Relaxed point defects in Co8Ga (I4/mmm)

Each is one defect in a periodic cell, named by the atoms that it adds and removes. Nearby atoms may have rearranged, and its site needn't be the most stable one. Unless it was free, the lattice is the bulk crystal's, which may come from another functional.

Cu in place of one Co atom (Co63CuGa8, net moment 110.4 μB), relaxed in r2SCAN:
72
Lattice="7.5103 0 -7.0856 0 -7.5103 -7.0856 -7.5103 0 -7.0856" pbc="T T T"
Co -2.549 -7.506 -17.709
Co 0 -4.969 -17.708
Co -3.746 -6.304 -15.953
Co 3.757 -6.297 -15.944
Co -1.286 -6.217 -15.94
Co 1.299 -6.213 -15.942
Co -1.201 -3.751 -15.944
Co 1.215 -3.754 -15.944
Ga -7.507 -7.508 -14.17
Co -2.551 -7.504 -14.17
Ga 0.003 -7.509 -14.17
Co 2.554 -7.504 -14.17
Cu -5.006 -5.007 -14.17
Co -2.433 -5.042 -14.17
Co 0.008 -4.957 -14.17
Co 2.468 -5.044 -14.17
Co -2.461 -2.462 -14.17
Co 0.002 -2.544 -14.17
Co -3.746 -6.304 -12.387
Co 3.757 -6.297 -12.396
Co -6.238 -6.24 -12.382
Co -1.286 -6.217 -12.4
Co 1.299 -6.213 -12.398
Co 6.218 -6.22 -12.392
Co -1.201 -3.751 -12.395
Co 1.215 -3.754 -12.396
Ga 3.758 -3.754 -12.397
Ga -3.745 -3.747 -12.398
Co -1.288 -1.289 -12.4
Co 1.292 -1.293 -12.392
Co -2.55 -7.506 -10.631
Co -5.045 -5.046 -10.638
Co -2.46 -5.041 -10.629
Co 0 -4.969 -10.632
Co 2.465 -5.046 -10.617
Co 5.05 -5.041 -10.625
Co 0.006 -2.551 -10.624
Co -5.04 -2.462 -10.629
Co -2.455 -2.456 -10.624
Co 2.471 -2.462 -10.625
Co 5.056 -2.456 -10.63
Ga -0.007 -0.009 -10.616
Co 2.543 -0.001 -10.622
Co -1.292 -6.22 -8.862
Co 1.272 -6.24 -8.872
Ga -3.752 -3.754 -8.857
Co -1.206 -3.756 -8.858
Co 1.208 -3.748 -8.868
Ga 3.765 -3.747 -8.856
Co -6.219 -1.293 -8.862
Co 1.295 -1.287 -8.855
Co 6.223 -1.289 -8.855
Co -3.754 -1.208 -8.858
Co 3.761 -1.202 -8.859
Co -1.291 -1.293 -8.847
Co -2.455 -5.048 -7.084
Co 0 -4.966 -7.084
Co 0.008 -2.553 -7.084
Co -5.046 -2.457 -7.084
Co -2.462 -2.463 -7.084
Co 2.469 -2.434 -7.084
Co -4.964 -0.001 -7.084
Co 4.968 0.001 -7.084
Co -1.206 -3.756 -5.311
Co 1.208 -3.748 -5.301
Co -1.291 -1.293 -5.322
Co 1.295 -1.287 -5.314
Co -3.754 -1.208 -5.311
Co 3.761 -1.202 -5.31
Ga -0.007 -0.009 -3.552
Co 0.006 -2.551 -3.545
Co 2.543 -0.001 -3.546

Cu in place of one Ga atom (Co64CuGa7, net moment 112.7 μB), relaxed in r2SCAN:
72
Lattice="7.5103 0 -7.0856 0 -7.5103 -7.0856 -7.5103 0 -7.0856" pbc="T T T"
Co 0 -4.964 -17.711
Co -3.759 -6.301 -15.94
Co 3.759 -6.301 -15.94
Co -1.293 -6.217 -15.941
Co 1.293 -6.217 -15.941
Co -1.209 -3.751 -15.94
Co 1.209 -3.751 -15.94
Co -2.467 -5.043 -14.171
Co 0 -4.964 -14.171
Co 2.467 -5.043 -14.171
Co 0 -2.527 -14.171
Co -3.759 -6.301 -12.403
Co 3.759 -6.301 -12.403
Co -6.23 -6.23 -12.416
Co -1.293 -6.217 -12.401
Co 1.293 -6.217 -12.401
Co 6.23 -6.23 -12.416
Ga -3.755 -3.755 -12.402
Co -1.209 -3.751 -12.403
Co 1.209 -3.751 -12.403
Ga 3.755 -3.755 -12.402
Co -1.28 -1.28 -12.416
Co 1.28 -1.28 -12.416
Co -5.046 -5.046 -10.628
Co -2.464 -5.046 -10.629
Co 0 -4.964 -10.631
Co 2.464 -5.046 -10.629
Co 5.046 -5.046 -10.628
Co -5.046 -2.464 -10.629
Co -2.464 -2.464 -10.628
Co 0 -2.547 -10.625
Co 2.464 -2.464 -10.628
Co 5.046 -2.464 -10.629
Co -2.547 0 -10.625
Ga 0 0 -10.632
Co 2.547 0 -10.625
Ga -3.755 -3.755 -8.855
Co -1.209 -3.759 -8.854
Co 1.209 -3.759 -8.854
Ga 3.755 -3.755 -8.855
Co -1.293 -1.293 -8.856
Co 1.293 -1.293 -8.856
Co -3.759 -1.209 -8.854
Co 3.759 -1.209 -8.854
Co -1.28 -6.23 -8.841
Co 1.28 -6.23 -8.841
Co -6.23 -1.28 -8.841
Co 6.23 -1.28 -8.841
Co -2.454 -5.056 -7.086
Co 2.454 -5.056 -7.086
Co 0 -4.984 -7.086
Co -5.056 -2.454 -7.086
Co -2.467 -2.467 -7.086
Co 0 -2.546 -7.086
Co 2.467 -2.467 -7.086
Co 5.056 -2.454 -7.086
Co -4.984 0 -7.086
Co -2.546 0 -7.086
Ga 0 0 -7.086
Co 2.546 0 -7.086
Co 4.984 0 -7.086
Co -1.209 -3.759 -5.317
Co 1.209 -3.759 -5.317
Co -1.293 -1.293 -5.315
Co 1.293 -1.293 -5.315
Co -3.759 -1.209 -5.317
Co 3.759 -1.209 -5.317
Co 0 -2.547 -3.546
Co -2.547 0 -3.546
Ga 0 0 -3.539
Co 2.547 0 -3.546
Cu 0 0 0

Sn in place of one Co atom (Co63Ga8Sn, net moment 109.7 μB), relaxed in r2SCAN:
72
Lattice="7.5103 0 -7.0856 0 -7.5103 -7.0856 -7.5103 0 -7.0856" pbc="T T T"
Co -2.547 -7.5 -17.708
Co -0.009 -4.967 -17.706
Co -3.731 -6.323 -15.998
Co 3.745 -6.292 -15.949
Co -1.294 -6.2 -15.932
Co 1.29 -6.221 -15.947
Co 1.22 -3.767 -15.949
Co -1.178 -3.737 -15.946
Co -2.553 -7.486 -14.17
Ga 0.009 -7.502 -14.17
Co 4.96 -7.49 -14.17
Sn -5.076 -5.078 -14.17
Co 2.457 -5.055 -14.17
Co -2.426 -4.998 -14.17
Co 0.002 -4.959 -14.17
Co 5.012 -5.036 -14.17
Co 0.021 -2.552 -14.17
Co 2.476 -2.5 -14.17
Co -2.426 -2.427 -14.17
Ga -0.009 -0.01 -14.17
Co 3.745 -6.292 -12.391
Co -1.294 -6.2 -12.407
Co 1.29 -6.221 -12.393
Co 6.196 -6.209 -12.394
Co 1.22 -3.767 -12.391
Ga 3.758 -3.754 -12.386
Co -1.178 -3.737 -12.394
Co -1.274 -1.275 -12.396
Co 1.302 -1.316 -12.393
Co -6.308 -6.31 -12.304
Co -3.731 -6.323 -12.342
Ga -3.669 -3.671 -12.313
Co 5.085 -2.427 -10.652
Co -2.547 -7.5 -10.631
Co -5.047 -5.048 -10.639
Co -2.454 -5.04 -10.624
Co -0.009 -4.967 -10.634
Co 2.463 -5.048 -10.616
Co 5.056 -5.04 -10.63
Co -5.038 -2.455 -10.624
Co 0.012 -2.548 -10.623
Co 2.472 -2.455 -10.63
Co -2.426 -2.428 -10.603
Ga -0.021 -0.023 -10.593
Co 2.545 -0.011 -10.62
Co 1.202 -6.31 -8.95
Co -1.314 -6.209 -8.861
Ga -3.752 -3.754 -8.868
Co -1.214 -3.749 -8.866
Co 1.189 -3.732 -8.912
Ga 3.841 -3.671 -8.941
Co -6.208 -1.316 -8.861
Co 6.236 -1.276 -8.858
Co -3.748 -1.216 -8.866
Co 3.774 -1.18 -8.86
Co -1.281 -1.282 -8.828
Co 1.311 -1.295 -8.847
Co -0.118 -4.967 -7.084
Co 0.026 -2.554 -7.084
Co -2.453 -2.454 -7.084
Co 2.513 -2.428 -7.084
Co -4.966 -0.12 -7.084
Co 2.553 0.001 -7.084
Co -1.214 -3.749 -5.303
Co 1.189 -3.732 -5.257
Co -1.281 -1.282 -5.341
Co 1.311 -1.295 -5.322
Co -3.748 -1.216 -5.303
Co 3.774 -1.18 -5.309
Ga -0.021 -0.023 -3.576
Co 0.012 -2.548 -3.546
Co 2.545 -0.01 -3.549

Sn in place of one Ga atom (Co64Ga7Sn, net moment 112.1 μB), relaxed in r2SCAN:
72
Lattice="7.5103 0 -7.0856 0 -7.5103 -7.0856 -7.5103 0 -7.0856" pbc="T T T"
Co -2.546 -7.508 -17.719
Ga 0.004 -7.508 -17.725
Co 2.554 -7.508 -17.719
Co 0.003 -4.958 -17.719
Co -1.284 -6.221 -15.953
Co 1.291 -6.221 -15.953
Co -3.74 -6.301 -15.945
Co 3.747 -6.301 -15.945
Co -1.205 -3.765 -15.945
Co 1.211 -3.765 -15.945
Sn -7.507 -7.508 -14.17
Co -4.9 -7.508 -14.17
Co -2.523 -7.508 -14.17
Ga 0.004 -7.508 -14.17
Co 2.53 -7.508 -14.17
Co 4.908 -7.508 -14.17
Co -2.453 -5.052 -14.17
Co 2.459 -5.052 -14.17
Co -5.043 -5.044 -14.17
Co 0.003 -4.982 -14.17
Co 0.003 -2.604 -14.17
Co -2.461 -2.462 -14.17
Co -3.739 -6.301 -12.395
Co 3.746 -6.3 -12.395
Co -6.18 -6.182 -12.363
Co -1.283 -6.221 -12.387
Co 1.291 -6.221 -12.387
Co 6.187 -6.182 -12.363
Ga -3.752 -3.753 -12.409
Co -1.205 -3.766 -12.395
Co 1.211 -3.765 -12.395
Ga 3.758 -3.753 -12.409
Co -1.323 -1.325 -12.363
Co 1.33 -1.325 -12.363
Co -2.546 -7.508 -10.621
Ga 0.004 -7.508 -10.615
Co 2.554 -7.508 -10.621
Co -5.035 -5.036 -10.62
Co -2.469 -5.036 -10.634
Co 0.003 -4.958 -10.621
Co 2.475 -5.036 -10.634
Co 5.041 -5.036 -10.62
Co -5.035 -2.47 -10.634
Co -2.469 -2.47 -10.621
Co 0.003 -2.548 -10.633
Co 2.476 -2.47 -10.62
Co 5.042 -2.47 -10.634
Co -1.323 -6.182 -8.891
Co 1.33 -6.182 -8.891
Co -1.205 -3.741 -8.859
Co 1.211 -3.741 -8.859
Co -6.18 -1.325 -8.891
Co -1.283 -1.285 -8.867
Co 1.291 -1.285 -8.867
Co 6.187 -1.325 -8.891
Co -3.739 -1.206 -8.859
Co 3.747 -1.206 -8.859
Ga -3.752 -3.753 -8.846
Ga 3.758 -3.753 -8.846
Co -2.461 -5.044 -7.084
Co 0.003 -4.902 -7.084
Co -5.043 -2.462 -7.084
Co -2.453 -2.454 -7.084
Co 0.003 -2.525 -7.084
Co 2.46 -2.454 -7.084
Co -1.205 -3.741 -5.309
Co 1.211 -3.741 -5.309
Co -1.283 -1.285 -5.301
Co 1.291 -1.285 -5.302
Co -3.739 -1.206 -5.309
Co 3.746 -1.206 -5.309
Co 0.003 -2.548 -3.536

Pd in place of one Co atom (Co63Ga8Pd, net moment 110.6 μB), relaxed in r2SCAN:
72
Lattice="7.5103 0 -7.0856 0 -7.5103 -7.0856 -7.5103 0 -7.0856" pbc="T T T"
Co 0 -4.967 -17.71
Co -3.721 -6.333 -15.971
Co 3.759 -6.295 -15.951
Co 1.217 -3.753 -15.951
Co -1.27 -6.224 -15.946
Co 1.306 -6.206 -15.95
Co -1.194 -3.757 -15.94
Ga -7.507 -7.509 -14.17
Ga 0.005 -7.507 -14.17
Co 2.553 -7.48 -14.17
Co 4.964 -7.507 -14.17
Co -2.379 -5.069 -14.17
Pd -4.98 -4.981 -14.17
Co 0.032 -4.959 -14.17
Co 2.475 -5.037 -14.17
Co 5.042 -5.047 -14.17
Co -2.467 -2.469 -14.17
Co 0.005 -2.548 -14.17
Co 2.464 -2.47 -14.17
Co -3.721 -6.333 -12.369
Co 3.759 -6.295 -12.389
Co -6.244 -6.245 -12.368
Co -1.27 -6.225 -12.394
Co 1.306 -6.206 -12.39
Co 6.22 -6.221 -12.393
Co -1.194 -3.757 -12.4
Co 1.217 -3.753 -12.389
Ga 3.754 -3.758 -12.386
Ga -3.728 -3.729 -12.379
Co -1.293 -1.295 -12.411
Co 1.291 -1.292 -12.393
Co -5.045 -5.046 -10.649
Co -2.455 -5.049 -10.634
Co 0 -4.967 -10.63
Co 2.466 -5.046 -10.606
Co 5.055 -5.049 -10.621
Co -5.048 -2.457 -10.634
Co -2.457 -2.458 -10.629
Co -0.005 -2.546 -10.634
Co 2.462 -2.457 -10.621
Co 5.054 -2.458 -10.626
Co -2.544 -0.006 -10.634
Ga -0.012 -0.014 -10.618
Co 2.545 -0.002 -10.624
Co -1.291 -6.22 -8.862
Co 1.267 -6.245 -8.886
Ga -3.756 -3.758 -8.868
Co -1.218 -3.754 -8.863
Co 1.179 -3.722 -8.885
Ga 3.782 -3.73 -8.875
Co -6.219 -1.292 -8.862
Co 1.287 -1.272 -8.861
Co -3.753 -1.22 -8.862
Co 3.755 -1.195 -8.854
Co -1.296 -1.298 -8.849
Co 6.217 -1.295 -8.844
Co -0.025 -4.96 -7.084
Co -2.471 -2.472 -7.084
Co -0.007 -2.549 -7.084
Co 2.443 -2.381 -7.084
Co -4.959 -0.027 -7.084
Co -2.547 -0.009 -7.084
Co -1.218 -3.754 -5.306
Co 1.178 -3.722 -5.283
Co -1.296 -1.298 -5.32
Co 1.287 -1.272 -5.308
Co -3.753 -1.22 -5.306
Co 3.755 -1.195 -5.315
Co -0.005 -2.545 -3.535
Co -2.544 -0.006 -3.535
Ga -0.012 -0.014 -3.55
Co 2.545 -0.002 -3.545

Pd in place of one Ga atom (Co64Ga7Pd, net moment 113 μB), relaxed in r2SCAN:
72
Lattice="7.5103 0 -7.0856 0 -7.5103 -7.0856 -7.5103 0 -7.0856" pbc="T T T"
Co -2.545 -7.508 -17.714
Ga 0.004 -7.508 -17.728
Co 2.553 -7.508 -17.713
Co 0.003 -4.959 -17.713
Co -3.748 -6.299 -15.939
Co 3.755 -6.299 -15.938
Co -1.287 -6.218 -15.949
Co 1.293 -6.218 -15.948
Co -1.206 -3.757 -15.938
Co 1.213 -3.757 -15.938
Pd -7.506 -7.508 -14.17
Co -4.945 -7.508 -14.17
Co -2.527 -7.508 -14.17
Ga 0.004 -7.508 -14.17
Co 2.534 -7.508 -14.17
Co 4.953 -7.508 -14.17
Co -5.049 -5.051 -14.17
Co -2.458 -5.047 -14.17
Co 0.003 -4.978 -14.17
Co 2.464 -5.047 -14.17
Co 0.004 -2.559 -14.17
Co -2.455 -2.456 -14.17
Co -3.748 -6.299 -12.401
Co 3.755 -6.299 -12.402
Co -6.203 -6.205 -12.397
Co -1.287 -6.218 -12.392
Co 1.293 -6.218 -12.392
Co 6.211 -6.205 -12.397
Ga -3.752 -3.753 -12.407
Co -1.207 -3.757 -12.402
Co 1.213 -3.757 -12.402
Ga 3.758 -3.753 -12.407
Co -1.299 -1.301 -12.397
Co 1.307 -1.301 -12.397
Co -2.545 -7.508 -10.626
Ga 0.004 -7.508 -10.612
Co 2.553 -7.508 -10.627
Co -5.036 -5.037 -10.619
Co -2.468 -5.037 -10.635
Co 0.003 -4.959 -10.627
Co 2.474 -5.038 -10.635
Co 5.042 -5.037 -10.62
Co -5.036 -2.469 -10.635
Co -2.468 -2.469 -10.62
Co 0.003 -2.547 -10.628
Co 2.474 -2.469 -10.619
Co 5.043 -2.469 -10.634
Co -1.299 -6.205 -8.857
Co 1.307 -6.205 -8.857
Co -1.206 -3.749 -8.853
Co 1.213 -3.75 -8.853
Co -6.204 -1.301 -8.857
Co -1.286 -1.288 -8.863
Co 1.294 -1.288 -8.863
Co 6.211 -1.301 -8.857
Co -3.748 -1.208 -8.853
Co 3.755 -1.208 -8.852
Ga -3.752 -3.753 -8.848
Ga 3.758 -3.753 -8.848
Co -2.455 -5.05 -7.084
Co 0.003 -4.947 -7.084
Co -5.049 -2.456 -7.084
Co -2.458 -2.459 -7.084
Co 0.003 -2.528 -7.084
Co 2.464 -2.459 -7.084
Co -1.207 -3.749 -5.316
Co 1.213 -3.749 -5.316
Co -1.286 -1.288 -5.306
Co 1.293 -1.288 -5.306
Co -3.748 -1.208 -5.316
Co 3.755 -1.208 -5.316
Co 0.003 -2.547 -3.541

Ag in place of one Co atom (AgCo63Ga8, net moment 110.1 μB), relaxed in r2SCAN:
72
Lattice="7.5103 0 -7.0856 0 -7.5103 -7.0856 -7.5103 0 -7.0856" pbc="T T T"
Co -0.01 -4.971 -17.708
Co -3.722 -6.336 -15.987
Co 3.75 -6.294 -15.954
Co 1.3 -6.21 -15.953
Co 1.216 -3.76 -15.954
Co -1.277 -6.221 -15.945
Co -1.193 -3.753 -15.944
Co -2.556 -7.508 -14.171
Ga 0.004 -7.506 -14.171
Co 2.551 -7.486 -14.171
Co 4.961 -7.507 -14.171
Co -2.38 -5.052 -14.171
Co 0.025 -4.96 -14.171
Co 2.466 -5.044 -14.171
Co 5.029 -5.047 -14.171
Co 0.003 -2.549 -14.171
Co 2.463 -2.482 -14.171
Co -3.722 -6.336 -12.355
Co 3.75 -6.294 -12.388
Co -1.277 -6.221 -12.397
Co 1.3 -6.21 -12.39
Co 6.206 -6.219 -12.392
Co -1.193 -3.753 -12.399
Co 1.216 -3.76 -12.388
Ga 3.751 -3.759 -12.387
Ga -3.714 -3.714 -12.357
Co -1.29 -1.29 -12.411
Co 1.291 -1.305 -12.392
Co -6.275 -6.275 -12.344
Co -5.049 -5.049 -10.654
Co -2.458 -5.047 -10.632
Co -0.01 -4.971 -10.635
Co 2.461 -5.049 -10.602
Co 5.052 -5.047 -10.625
Co -5.047 -2.458 -10.632
Co -0.004 -2.548 -10.633
Co 2.463 -2.458 -10.625
Co -2.449 -2.449 -10.622
Co 5.061 -2.449 -10.634
Co -2.548 -0.004 -10.633
Ga -0.019 -0.019 -10.612
Co 2.54 -0.01 -10.622
Co 1.235 -6.275 -8.912
Co -1.305 -6.219 -8.865
Ga -3.759 -3.759 -8.87
Co -1.223 -3.755 -8.866
Co 1.174 -3.722 -8.901
Ga 3.796 -3.714 -8.9
Co -6.219 -1.305 -8.865
Co 1.29 -1.277 -8.86
Co -3.755 -1.223 -8.866
Co 3.757 -1.193 -8.858
Co -1.295 -1.295 -8.842
Co 6.221 -1.29 -8.846
Ga 0.003 -7.508 -7.086
Co -0.064 -4.963 -7.086
Ag 2.513 -4.998 -7.086
Co 0.002 -2.556 -7.086
Co -2.468 -2.468 -7.086
Co 5.043 -2.467 -7.086
Co 2.458 -2.38 -7.086
Co -4.963 -0.064 -7.086
Co -1.223 -3.755 -5.305
Co 1.174 -3.722 -5.27
Co -1.295 -1.295 -5.33
Co 1.29 -1.277 -5.312
Co -3.755 -1.223 -5.305
Co 3.757 -1.193 -5.313
Ga -0.019 -0.019 -3.559
Co -0.004 -2.548 -3.538
Co -2.548 -0.004 -3.538
Co 2.54 -0.01 -3.549

Ag in place of one Ga atom (AgCo64Ga7, net moment 112.3 μB), relaxed in r2SCAN:
72
Lattice="7.5103 0 -7.0856 0 -7.5103 -7.0856 -7.5103 0 -7.0856" pbc="T T T"
Co 0 -4.96 -17.717
Co -1.286 -6.224 -15.956
Co 1.286 -6.224 -15.956
Co -3.744 -6.301 -15.943
Co 3.744 -6.301 -15.943
Co -1.209 -3.766 -15.943
Co 1.209 -3.766 -15.943
Co -2.46 -5.051 -14.171
Co 2.46 -5.051 -14.171
Co 0 -4.986 -14.171
Co 0 -2.586 -14.171
Co -3.744 -6.301 -12.399
Co 3.744 -6.301 -12.399
Co -6.19 -6.19 -12.385
Co -1.286 -6.224 -12.387
Co 1.286 -6.224 -12.387
Co 6.19 -6.19 -12.385
Ga -3.755 -3.755 -12.411
Co -1.209 -3.766 -12.399
Co 1.209 -3.766 -12.399
Ga 3.755 -3.755 -12.411
Co -1.32 -1.32 -12.385
Co 1.32 -1.32 -12.385
Ga 0 0 -10.661
Co -5.039 -5.039 -10.621
Co -2.472 -5.039 -10.636
Co 0 -4.96 -10.625
Co 2.472 -5.039 -10.636
Co 5.039 -5.039 -10.621
Co 0 -2.55 -10.632
Co -5.039 -2.472 -10.636
Co -2.472 -2.472 -10.621
Co 2.472 -2.472 -10.621
Co 5.039 -2.472 -10.636
Co -2.55 0 -10.632
Co 2.55 0 -10.632
Co -1.32 -6.19 -8.872
Co 1.32 -6.19 -8.872
Co -1.209 -3.744 -8.857
Co 1.209 -3.744 -8.857
Co -6.19 -1.32 -8.872
Co -1.286 -1.286 -8.87
Co 1.286 -1.286 -8.87
Co 6.19 -1.32 -8.872
Co -3.744 -1.209 -8.857
Co 3.744 -1.209 -8.857
Ga -3.755 -3.755 -8.846
Ga 3.755 -3.755 -8.846
Co -2.455 -5.056 -7.086
Co 2.455 -5.056 -7.086
Co 0 -4.924 -7.086
Co -5.056 -2.455 -7.086
Co -2.46 -2.46 -7.086
Co 0 -2.524 -7.086
Co 2.46 -2.46 -7.086
Co 5.056 -2.455 -7.086
Co -4.924 0 -7.086
Co -2.524 0 -7.086
Ga 0 0 -7.086
Co 2.524 0 -7.086
Co 4.924 0 -7.086
Co -1.209 -3.744 -5.314
Co 1.209 -3.744 -5.314
Co -1.286 -1.286 -5.301
Co 1.286 -1.286 -5.301
Co -3.744 -1.209 -5.314
Co 3.744 -1.209 -5.314
Co 0 -2.55 -3.54
Co -2.55 0 -3.54
Ga 0 0 -3.51
Co 2.55 0 -3.54
Ag 0 0 0

Pt in place of one Co atom (Co63Ga8Pt, net moment 110.7 μB), relaxed in r2SCAN:
72
Lattice="7.5103 0 -7.0856 0 -7.5103 -7.0856 -7.5103 0 -7.0856" pbc="T T T"
Co -0.003 -4.966 -17.711
Co -3.726 -6.338 -15.971
Co 3.756 -6.299 -15.951
Co 1.212 -3.755 -15.951
Co -1.275 -6.226 -15.947
Co 1.301 -6.209 -15.949
Co -1.198 -3.758 -15.939
Ga 0.002 -7.508 -14.171
Co 2.549 -7.483 -14.171
Co 4.959 -7.507 -14.171
Co -2.387 -5.074 -14.171
Co 0.027 -4.961 -14.171
Co 2.471 -5.04 -14.171
Co 5.036 -5.048 -14.171
Co 0.004 -2.551 -14.171
Co 2.462 -2.474 -14.171
Co -3.726 -6.338 -12.371
Co 3.756 -6.299 -12.391
Co -6.245 -6.245 -12.367
Co -1.275 -6.226 -12.395
Co 1.301 -6.209 -12.393
Co 6.216 -6.22 -12.395
Co -1.198 -3.758 -12.403
Co 1.212 -3.755 -12.391
Ga 3.75 -3.76 -12.388
Ga -3.726 -3.726 -12.371
Co -1.296 -1.296 -12.41
Co 1.29 -1.294 -12.395
Co -2.459 -5.052 -10.634
Co 5.051 -5.052 -10.622
Co -5.049 -5.049 -10.639
Co -0.003 -4.966 -10.631
Co 2.461 -5.049 -10.618
Co -5.052 -2.459 -10.634
Co -2.459 -2.459 -10.629
Co -0.008 -2.546 -10.636
Co 2.458 -2.459 -10.622
Co 5.051 -2.459 -10.628
Co -2.546 -0.008 -10.636
Ga -0.014 -0.014 -10.622
Co 2.544 -0.003 -10.626
Co -1.294 -6.22 -8.861
Co 1.265 -6.245 -8.89
Ga -3.76 -3.76 -8.869
Co -1.222 -3.754 -8.864
Co 1.173 -3.726 -8.886
Ga 3.784 -3.726 -8.886
Co -6.22 -1.294 -8.861
Co -1.298 -1.298 -8.854
Co 1.284 -1.275 -8.862
Co -3.754 -1.222 -8.864
Co 3.752 -1.198 -8.854
Co 6.214 -1.296 -8.847
Co -0.034 -4.961 -7.086
Pt 2.518 -4.992 -7.086
Co -2.475 -2.475 -7.086
Co -0.018 -2.545 -7.086
Co 5.048 -2.463 -7.086
Co 2.436 -2.387 -7.086
Co -4.961 -0.034 -7.086
Co -2.545 -0.018 -7.086
Ga 7.506 -0.004 -7.086
Co -1.222 -3.754 -5.307
Co 1.173 -3.726 -5.285
Co -1.298 -1.298 -5.318
Co 1.284 -1.275 -5.309
Co -3.754 -1.222 -5.307
Co 3.752 -1.198 -5.317
Co -0.008 -2.546 -3.535
Co -2.546 -0.008 -3.535
Ga -0.014 -0.014 -3.549
Co 2.544 -0.003 -3.546

Pt in place of one Ga atom (Co64Ga7Pt, net moment 113.2 μB), relaxed in r2SCAN:
72
Lattice="7.5103 0 -7.0856 0 -7.5103 -7.0856 -7.5103 0 -7.0856" pbc="T T T"
Co -2.545 -7.508 -17.714
Ga 0.004 -7.508 -17.717
Co 2.553 -7.508 -17.713
Co 0.003 -4.959 -17.713
Co -3.749 -6.299 -15.938
Co 3.756 -6.299 -15.938
Co -1.287 -6.218 -15.947
Co 1.294 -6.218 -15.947
Co -1.206 -3.756 -15.938
Co 1.213 -3.756 -15.938
Pt -7.506 -7.508 -14.169
Co -4.945 -7.508 -14.17
Co -2.527 -7.509 -14.17
Ga 0.004 -7.508 -14.17
Co 2.535 -7.508 -14.17
Co 4.953 -7.508 -14.17
Co -5.039 -5.041 -14.17
Co -2.456 -5.049 -14.17
Co 0.003 -4.977 -14.17
Co 2.463 -5.049 -14.17
Co 0.003 -2.559 -14.17
Co -2.464 -2.466 -14.17
Co -3.748 -6.299 -12.402
Co 3.755 -6.299 -12.402
Co -6.203 -6.205 -12.398
Co -1.287 -6.218 -12.393
Co 1.294 -6.218 -12.393
Co 6.21 -6.204 -12.398
Ga -3.752 -3.753 -12.403
Co -1.206 -3.757 -12.402
Co 1.213 -3.756 -12.402
Ga 3.758 -3.753 -12.403
Co -1.3 -1.302 -12.398
Co 1.308 -1.302 -12.398
Co -2.544 -7.508 -10.626
Ga 0.004 -7.508 -10.623
Co 2.552 -7.508 -10.627
Co -5.036 -5.037 -10.619
Co -2.467 -5.038 -10.635
Co 0.003 -4.96 -10.627
Co 2.474 -5.038 -10.636
Co 5.043 -5.037 -10.619
Co -5.036 -2.469 -10.635
Co -2.468 -2.469 -10.619
Co 0.003 -2.547 -10.628
Co 2.474 -2.469 -10.619
Co 5.043 -2.469 -10.635
Co -1.3 -6.204 -8.856
Co 1.307 -6.205 -8.856
Ga -3.752 -3.753 -8.851
Co 1.212 -3.75 -8.853
Ga 3.758 -3.753 -8.851
Co -1.206 -3.75 -8.853
Co -6.203 -1.302 -8.856
Co -1.287 -1.289 -8.862
Co 1.294 -1.289 -8.861
Co 6.211 -1.302 -8.856
Co -3.748 -1.208 -8.853
Co 3.756 -1.208 -8.852
Co -2.464 -5.04 -7.084
Co 0.003 -4.947 -7.084
Co -5.039 -2.466 -7.084
Co -2.456 -2.458 -7.084
Co 0.003 -2.529 -7.084
Co 2.463 -2.458 -7.085
Co 1.213 -3.75 -5.316
Co -1.206 -3.75 -5.316
Co -1.287 -1.289 -5.307
Co 1.294 -1.289 -5.308
Co -3.748 -1.208 -5.316
Co 3.755 -1.208 -5.317
Co 0.003 -2.546 -3.541
